Relaxed surfaces of ZrN6Hf5 (P-3m1)

Miller indices refer to the conventional cell with roughly a = 3.2 Å, c = 15.8 Å. A slab's termination, or an adsorbate's site, needn't be the most stable one. Unless it was free, the lattice is the bulk crystal's, which may come from another functional.

A (10-10) slab (15 Hf, 18 N and 3 Zr atoms), relaxed in r2SCAN:
36
Lattice="3.184 0 0 0 16.16 0 0 0 26.0297" pbc="T T F"
N 0 12.084 7.938
Hf 1.592 10.719 8.621
Hf 1.592 13.478 8.601
N 0 9.332 9.321
N 0 14.822 9.307
N 1.592 12.109 10.337
Hf 1.592 8.203 10.368
Zr 1.592 16.03 10.36
N 0 1.406 11.092
N 0 6.748 11.102
Hf 0 10.692 11.296
Hf 0 13.538 11.288
Hf 1.592 2.544 11.989
Hf 1.592 5.567 12.031
N 1.592 9.427 12.174
N 1.592 14.715 12.201
N 0 4.056 12.931
Zr 0 0 13.015
Hf 0 8.08 13.015
N 0 12.104 13.098
N 1.592 1.445 13.829
N 1.592 6.733 13.856
Hf 1.592 10.593 13.999
Hf 1.592 13.616 14.041
Hf 0 2.622 14.742
Hf 0 5.468 14.734
N 0 9.412 14.928
N 0 14.754 14.938
Zr 1.592 0.13 15.669
N 1.592 4.05 15.693
Hf 1.592 7.957 15.662
N 0 1.338 16.723
N 0 6.828 16.709
Hf 1.592 2.682 17.429
Hf 1.592 5.441 17.408
N 0 4.076 18.091

A (10-10) slab with H added as an adsorbate (1 H, 30 Hf, 36 N and 6 Zr atoms), relaxed in r2SCAN with the first 56 atoms held:
73
Lattice="6.368 0 0 0 16.16 0 0 0 26.0297" pbc="T T F"
N 0 12.084 6.688
N 3.184 12.084 6.688
Hf 1.592 10.719 7.371
Hf 4.776 10.719 7.371
Hf 1.592 13.478 7.351
Hf 4.776 13.478 7.351
N 0 9.332 8.071
N 3.184 9.332 8.071
N 0 14.822 8.057
N 3.184 14.822 8.057
Hf 1.592 8.203 9.118
Hf 4.776 8.203 9.118
N 1.592 12.109 9.087
N 4.776 12.109 9.087
Zr 1.592 16.03 9.11
Zr 4.776 16.03 9.11
N 0 1.406 9.842
N 3.184 1.406 9.842
N 0 6.748 9.852
N 3.184 6.748 9.852
Hf 0 10.692 10.046
Hf 3.184 10.692 10.046
Hf 0 13.538 10.038
Hf 3.184 13.538 10.038
Hf 1.592 2.544 10.739
Hf 4.776 2.544 10.739
Hf 1.592 5.567 10.781
Hf 4.776 5.567 10.781
N 1.592 9.427 10.924
N 4.776 9.427 10.924
N 1.592 14.715 10.951
N 4.776 14.715 10.951
N 0 4.056 11.681
N 3.184 4.056 11.681
Zr 0 0 11.765
Zr 3.184 0 11.765
Hf 0 8.08 11.765
Hf 3.184 8.08 11.765
N 0 12.104 11.848
N 3.184 12.104 11.848
N 1.592 1.445 12.579
N 4.776 1.445 12.579
N 1.592 6.733 12.606
N 4.776 6.733 12.606
Hf 1.592 10.593 12.749
Hf 4.776 10.593 12.749
Hf 1.592 13.616 12.791
Hf 4.776 13.616 12.791
Hf 0 2.622 13.492
Hf 3.184 2.622 13.492
Hf 0 5.468 13.484
Hf 3.184 5.468 13.484
N 0 9.412 13.678
N 3.184 9.412 13.678
N 0 14.754 13.688
N 3.184 14.754 13.688
H 1.592 12.078 14.117
Zr 1.592 0.131 14.417
Zr 4.776 0.133 14.419
N 1.592 4.049 14.444
N 4.776 4.049 14.445
Hf 1.592 7.955 14.408
Hf 4.776 7.953 14.411
N 0 1.335 15.469
N 3.184 1.335 15.469
N 0 6.828 15.458
N 3.184 6.828 15.458
Hf 1.592 2.683 16.178
Hf 4.776 2.683 16.179
Hf 1.592 5.439 16.157
Hf 4.776 5.439 16.159
N -0.001 4.074 16.842
N 3.185 4.074 16.842

A (10-10) slab with H added as an adsorbate (1 H, 30 Hf, 36 N and 6 Zr atoms), relaxed in r2SCAN with the first 56 atoms held:
73
Lattice="6.368 0 0 0 16.16 0 0 0 26.0297" pbc="T T F"
N 0 12.084 6.688
N 3.184 12.084 6.688
Hf 1.592 10.719 7.371
Hf 4.776 10.719 7.371
Hf 1.592 13.478 7.351
Hf 4.776 13.478 7.351
N 0 9.332 8.071
N 3.184 9.332 8.071
N 0 14.822 8.057
N 3.184 14.822 8.057
Hf 1.592 8.203 9.118
Hf 4.776 8.203 9.118
N 1.592 12.109 9.087
N 4.776 12.109 9.087
Zr 1.592 16.03 9.11
Zr 4.776 16.03 9.11
N 0 1.406 9.842
N 3.184 1.406 9.842
N 0 6.748 9.852
N 3.184 6.748 9.852
Hf 0 10.692 10.046
Hf 3.184 10.692 10.046
Hf 0 13.538 10.038
Hf 3.184 13.538 10.038
Hf 1.592 2.544 10.739
Hf 4.776 2.544 10.739
Hf 1.592 5.567 10.781
Hf 4.776 5.567 10.781
N 1.592 9.427 10.924
N 4.776 9.427 10.924
N 1.592 14.715 10.951
N 4.776 14.715 10.951
N 0 4.056 11.681
N 3.184 4.056 11.681
Zr 0 0 11.765
Zr 3.184 0 11.765
Hf 0 8.08 11.765
Hf 3.184 8.08 11.765
N 0 12.104 11.848
N 3.184 12.104 11.848
N 1.592 1.445 12.579
N 4.776 1.445 12.579
N 1.592 6.733 12.606
N 4.776 6.733 12.606
Hf 1.592 10.593 12.749
Hf 4.776 10.593 12.749
Hf 1.592 13.616 12.791
Hf 4.776 13.616 12.791
Hf 0 2.622 13.492
Hf 3.184 2.622 13.492
Hf 0 5.468 13.484
Hf 3.184 5.468 13.484
N 0 9.412 13.678
N 3.184 9.412 13.678
N 0 14.754 13.688
N 3.184 14.754 13.688
N 1.592 4.103 14.331
Zr 1.592 0.124 14.416
Zr 4.776 0.114 14.395
N 4.776 4.031 14.441
Hf 1.592 7.927 14.428
Hf 4.776 7.944 14.41
N 0.023 1.356 15.447
N 3.161 1.356 15.447
N 0.006 6.768 15.447
N 3.178 6.768 15.447
Hf 1.592 5.303 16.123
Hf 4.776 5.402 16.141
Hf 4.776 2.642 16.181
Hf 1.592 2.462 16.554
N 0.023 4.004 16.836
N 3.161 4.004 16.836
H 1.59 1.471 18.133

A (10-10) slab with N added as an adsorbate (30 Hf, 37 N and 6 Zr atoms), relaxed in r2SCAN with the first 56 atoms held:
73
Lattice="6.368 0 0 0 16.16 0 0 0 26.0297" pbc="T T F"
N 0 12.084 6.688
N 3.184 12.084 6.688
Hf 1.592 10.719 7.371
Hf 4.776 10.719 7.371
Hf 1.592 13.478 7.351
Hf 4.776 13.478 7.351
N 0 9.332 8.071
N 3.184 9.332 8.071
N 0 14.822 8.057
N 3.184 14.822 8.057
Hf 1.592 8.203 9.118
Hf 4.776 8.203 9.118
N 1.592 12.109 9.087
N 4.776 12.109 9.087
Zr 1.592 16.03 9.11
Zr 4.776 16.03 9.11
N 0 1.406 9.842
N 3.184 1.406 9.842
N 0 6.748 9.852
N 3.184 6.748 9.852
Hf 0 10.692 10.046
Hf 3.184 10.692 10.046
Hf 0 13.538 10.038
Hf 3.184 13.538 10.038
Hf 1.592 2.544 10.739
Hf 4.776 2.544 10.739
Hf 1.592 5.567 10.781
Hf 4.776 5.567 10.781
N 1.592 9.427 10.924
N 4.776 9.427 10.924
N 1.592 14.715 10.951
N 4.776 14.715 10.951
N 0 4.056 11.681
N 3.184 4.056 11.681
Zr 0 0 11.765
Zr 3.184 0 11.765
Hf 0 8.08 11.765
Hf 3.184 8.08 11.765
N 0 12.104 11.848
N 3.184 12.104 11.848
N 1.592 1.445 12.579
N 4.776 1.445 12.579
N 1.592 6.733 12.606
N 4.776 6.733 12.606
Hf 1.592 10.593 12.749
Hf 4.776 10.593 12.749
Hf 1.592 13.616 12.791
Hf 4.776 13.616 12.791
Hf 0 2.622 13.492
Hf 3.184 2.622 13.492
Hf 0 5.468 13.484
Hf 3.184 5.468 13.484
N 0 9.412 13.678
N 3.184 9.412 13.678
N 0 14.754 13.688
N 3.184 14.754 13.688
N 1.602 4.1 14.28
N 4.766 4.1 14.28
Zr 1.622 0.108 14.401
Zr 4.746 0.108 14.401
Hf 1.59 7.917 14.422
Hf 4.778 7.918 14.422
N 0.001 1.418 15.294
N 0 6.673 15.416
N 3.184 6.66 15.414
N 3.184 1.214 15.576
Hf 1.616 5.159 16.116
Hf 4.754 5.16 16.115
N 0.001 3.95 16.718
Hf 1.423 2.254 16.778
Hf 4.946 2.254 16.777
N 3.184 3.919 16.908
N 0 1.567 17.94

A (10-10) slab with N added as an adsorbate (30 Hf, 37 N and 6 Zr atoms), relaxed in r2SCAN with the first 56 atoms held:
73
Lattice="6.368 0 0 0 16.16 0 0 0 26.0297" pbc="T T F"
N 0 12.084 6.688
N 3.184 12.084 6.688
Hf 1.592 10.719 7.371
Hf 4.776 10.719 7.371
Hf 1.592 13.478 7.351
Hf 4.776 13.478 7.351
N 0 9.332 8.071
N 3.184 9.332 8.071
N 0 14.822 8.057
N 3.184 14.822 8.057
Hf 1.592 8.203 9.118
Hf 4.776 8.203 9.118
N 1.592 12.109 9.087
N 4.776 12.109 9.087
Zr 1.592 16.03 9.11
Zr 4.776 16.03 9.11
N 0 1.406 9.842
N 3.184 1.406 9.842
N 0 6.748 9.852
N 3.184 6.748 9.852
Hf 0 10.692 10.046
Hf 3.184 10.692 10.046
Hf 0 13.538 10.038
Hf 3.184 13.538 10.038
Hf 1.592 2.544 10.739
Hf 4.776 2.544 10.739
Hf 1.592 5.567 10.781
Hf 4.776 5.567 10.781
N 1.592 9.427 10.924
N 4.776 9.427 10.924
N 1.592 14.715 10.951
N 4.776 14.715 10.951
N 0 4.056 11.681
N 3.184 4.056 11.681
Zr 0 0 11.765
Zr 3.184 0 11.765
Hf 0 8.08 11.765
Hf 3.184 8.08 11.765
N 0 12.104 11.848
N 3.184 12.104 11.848
N 1.592 1.445 12.579
N 4.776 1.445 12.579
N 1.592 6.733 12.606
N 4.776 6.733 12.606
Hf 1.592 10.593 12.749
Hf 4.776 10.593 12.749
Hf 1.592 13.616 12.791
Hf 4.776 13.616 12.791
Hf 0 2.622 13.492
Hf 3.184 2.622 13.492
Hf 0 5.468 13.484
Hf 3.184 5.468 13.484
N 0 9.412 13.678
N 3.184 9.412 13.678
N 0 14.754 13.688
N 3.184 14.754 13.688
N 4.776 4.09 14.336
Zr 1.592 0.087 14.355
Hf 1.592 7.938 14.409
Hf 4.776 7.899 14.449
N 1.592 4.018 14.451
Zr 4.776 16.011 15.018
N 0.035 1.474 15.282
N 3.149 1.473 15.282
N 3.197 6.72 15.458
N 6.355 6.72 15.458
Hf 1.592 2.661 16.212
Hf 4.776 5.171 16.155
Hf 1.592 5.4 16.151
Hf 4.776 2.215 16.601
N 4.776 0.242 16.937
N 3.198 3.937 16.898
N 6.354 3.937 16.898

A (10-10) slab (30 Hf, 36 N and 6 Zr atoms), relaxed in r2SCAN with the first 56 atoms held:
72
Lattice="6.368 0 0 0 16.16 0 0 0 26.0297" pbc="T T F"
N 0 12.084 6.688
N 3.184 12.084 6.688
Hf 1.592 10.719 7.371
Hf 4.776 10.719 7.371
Hf 1.592 13.478 7.351
Hf 4.776 13.478 7.351
N 0 9.332 8.071
N 3.184 9.332 8.071
N 0 14.822 8.057
N 3.184 14.822 8.057
Hf 1.592 8.203 9.118
Hf 4.776 8.203 9.118
N 1.592 12.109 9.087
N 4.776 12.109 9.087
Zr 1.592 16.03 9.11
Zr 4.776 16.03 9.11
N 0 1.406 9.842
N 3.184 1.406 9.842
N 0 6.748 9.852
N 3.184 6.748 9.852
Hf 0 10.692 10.046
Hf 3.184 10.692 10.046
Hf 0 13.538 10.038
Hf 3.184 13.538 10.038
Hf 1.592 2.544 10.739
Hf 4.776 2.544 10.739
Hf 1.592 5.567 10.781
Hf 4.776 5.567 10.781
N 1.592 9.427 10.924
N 4.776 9.427 10.924
N 1.592 14.715 10.951
N 4.776 14.715 10.951
N 0 4.056 11.681
N 3.184 4.056 11.681
Zr 0 0 11.765
Zr 3.184 0 11.765
Hf 0 8.08 11.765
Hf 3.184 8.08 11.765
N 0 12.104 11.848
N 3.184 12.104 11.848
N 1.592 1.445 12.579
N 4.776 1.445 12.579
N 1.592 6.733 12.606
N 4.776 6.733 12.606
Hf 1.592 10.593 12.749
Hf 4.776 10.593 12.749
Hf 1.592 13.616 12.791
Hf 4.776 13.616 12.791
Hf 0 2.622 13.492
Hf 3.184 2.622 13.492
Hf 0 5.468 13.484
Hf 3.184 5.468 13.484
N 0 9.412 13.678
N 3.184 9.412 13.678
N 0 14.754 13.688
N 3.184 14.754 13.688
Zr 1.592 0.132 14.418
Zr 4.776 0.132 14.418
N 1.592 4.048 14.447
N 4.776 4.048 14.447
Hf 1.592 7.952 14.41
Hf 4.776 7.952 14.41
N 0 1.336 15.474
N 3.184 1.336 15.474
N 0 6.826 15.461
N 3.184 6.826 15.461
Hf 1.592 2.682 16.182
Hf 4.776 2.682 16.182
Hf 1.592 5.44 16.16
Hf 4.776 5.44 16.16
N 0 4.073 16.845
N 3.184 4.073 16.845
